Relaxed structures from a DFT study of anatase TiO2 with 2 Ga for Ti and 2 interstitial Li in 8 formula units; lowest arrangement found, stress-free

They can include metastable forms, forms that only their symmetry keeps from distorting, and reference structures, such as a clean host or a free molecule. Many lattices were held, and may come from another functional. Learned potentials proposed many of the starting structures, and made any amorphous part.

A crystal, started in the anatase structure (GaLiTi3O8), loosely relaxed in PBEsol with the lattice free:
{"group": "C2", "cell": {"a": 5.414, "b": 9.434, "c": 5.421, "beta": 91.47}, "sites": [["Ga", "2b", 0, 0.4908, 0.5], ["Li", "2a", 0, 0.5284, 0], ["O", "2a", 0, 0.1973, 0], ["O", "2a", 0, 0.7757, 0], ["O", "2b", 0, 0.2816, 0.5], ["O", "2b", 0, 0.702, 0.5], ["O", "4c", 0.2413, 0.4504, 0.2344], ["O", "4c", 0.249, 0.5313, 0.7551], ["Ti", "2a", 0, 0.983, 0], ["Ti", "4c", 0.2427, 0.2433, 0.2584]]}

A crystal, started in the anatase structure (GaLiTi3O8), loosely relaxed in PBEsol with the lattice free:
{"group": "P2", "cell": {"a": 5.408, "b": 9.461, "c": 5.414, "beta": 90.96}, "sites": [["Ga", "1a", 0, 0.4942, 0], ["Ga", "1b", 0, 0.9985, 0.5], ["Li", "1a", 0, 0.0261, 0], ["Li", "1c", 0.5, 0.5292, 0], ["O", "1a", 0, 0.2818, 0], ["O", "1a", 0, 0.7077, 0], ["O", "1b", 0, 0.209, 0.5], ["O", "1b", 0, 0.7894, 0.5], ["O", "1c", 0.5, 0.2047, 0], ["O", "1c", 0.5, 0.7842, 0], ["O", "1d", 0.5, 0.2903, 0.5], ["O", "1d", 0.5, 0.7065, 0.5], ["O", "2e", 0.2418, 0.9576, 0.2354], ["O", "2e", 0.2484, 0.039, 0.7558], ["O", "2e", 0.2546, 0.5392, 0.2488], ["O", "2e", 0.264, 0.4578, 0.7597], ["Ti", "1c", 0.5, 0.9929, 0], ["Ti", "1d", 0.5, 0.4966, 0.5], ["Ti", "2e", 0.2419, 0.7502, 0.2552], ["Ti", "2e", 0.2505, 0.2501, 0.7469]]}

A crystal, started in the anatase structure (GaLiTi3O8), loosely relaxed in PBEsol with the lattice free:
{"group": "C2", "cell": {"a": 5.403, "b": 9.483, "c": 5.409, "beta": 90.57}, "sites": [["Ga", "2b", 0, 0.4914, 0.5], ["Li", "2b", 0, 0.9673, 0.5], ["O", "2a", 0, 0.1962, 0], ["O", "2a", 0, 0.7807, 0], ["O", "2b", 0, 0.2788, 0.5], ["O", "2b", 0, 0.704, 0.5], ["O", "4c", 0.2373, 0.0295, 0.7412], ["O", "4c", 0.2443, 0.9476, 0.2521], ["Ti", "2a", 0, 0.9894, 0], ["Ti", "4c", 0.2473, 0.2374, 0.7502]]}

A crystal, started in the anatase structure (GaLiTi3O8), loosely relaxed in PBEsol with the lattice free:
{"group": "C222", "cell": {"a": 5.402, "b": 9.497, "c": 5.408}, "sites": [["Ga", "2a", 0, 0, 0], ["Li", "2b", 0, 0.5, 0], ["O", "4g", 0, 0.212, 0], ["O", "4h", 0, 0.2925, 0.5], ["O", "8l", 0.2409, 0.4589, 0.7552], ["Ti", "2c", 0, 0.5, 0.5], ["Ti", "4k", 0.25, 0.25, 0.7501]]}

A crystal, started in the anatase structure (GaLiTi3O8), relaxed in PBEsol with the lattice free:
{"group": "P-1", "cell": {"a": 5.417, "b": 5.421, "c": 9.435, "alpha": 89.73, "beta": 89.99, "gamma": 88.82}, "sites": [["Ga", "2i", 0.3809, 0.3763, 0.3772], ["Li", "2i", 0.3778, 0.8745, 0.3478], ["O", "2i", 0.1253, 0.6255, 0.9164], ["O", "2i", 0.1253, 0.1266, 0.836], ["O", "2i", 0.1297, 0.6296, 0.3324], ["O", "2i", 0.1339, 0.1077, 0.4147], ["O", "2i", 0.375, 0.8807, 0.6696], ["O", "2i", 0.3751, 0.3732, 0.1622], ["O", "2i", 0.376, 0.8736, 0.0886], ["O", "2i", 0.3801, 0.3601, 0.5849], ["Ti", "2i", 0.1214, 0.6173, 0.1226], ["Ti", "2i", 0.1232, 0.1262, 0.6251], ["Ti", "2i", 0.3744, 0.8698, 0.8819]]}

A crystal, started in the anatase structure (GaLiTi3O8), relaxed in r2SCAN+rVV10 with the lattice free:
{"group": "P-1", "cell": {"a": 5.42, "b": 5.425, "c": 9.372, "alpha": 89.94, "beta": 89.76, "gamma": 88.89}, "sites": [["Ga", "2i", 0.1239, 0.1194, 0.1225], ["Li", "2i", 0.3744, 0.8771, 0.8475], ["O", "2i", 0.1256, 0.6254, 0.4156], ["O", "2i", 0.1271, 0.1247, 0.338], ["O", "2i", 0.1288, 0.6297, 0.8345], ["O", "2i", 0.1392, 0.1186, 0.9137], ["O", "2i", 0.3734, 0.3752, 0.6635], ["O", "2i", 0.3736, 0.8761, 0.5899], ["O", "2i", 0.3806, 0.8756, 0.1677], ["O", "2i", 0.3913, 0.3656, 0.0866], ["Ti", "2i", 0.1144, 0.6238, 0.6235], ["Ti", "2i", 0.3717, 0.8721, 0.3811], ["Ti", "2i", 0.3728, 0.376, 0.8754]]}

A crystal, started in the anatase structure (GaLiTi3O8), relaxed in LDA with the lattice free:
{"group": "P-1", "cell": {"a": 5.371, "b": 5.374, "c": 9.343, "alpha": 89.72, "beta": 89.96, "gamma": 88.83}, "sites": [["Ga", "2i", 0.3809, 0.376, 0.3775], ["Li", "2i", 0.3777, 0.8745, 0.3457], ["O", "2i", 0.1252, 0.1267, 0.8361], ["O", "2i", 0.1254, 0.6257, 0.9159], ["O", "2i", 0.1299, 0.6289, 0.3333], ["O", "2i", 0.1352, 0.1075, 0.4142], ["O", "2i", 0.375, 0.3729, 0.1619], ["O", "2i", 0.3752, 0.8802, 0.6692], ["O", "2i", 0.376, 0.8735, 0.0897], ["O", "2i", 0.3814, 0.36, 0.5857], ["Ti", "2i", 0.1224, 0.6165, 0.1228], ["Ti", "2i", 0.1234, 0.1266, 0.6248], ["Ti", "2i", 0.3735, 0.8706, 0.8818]]}
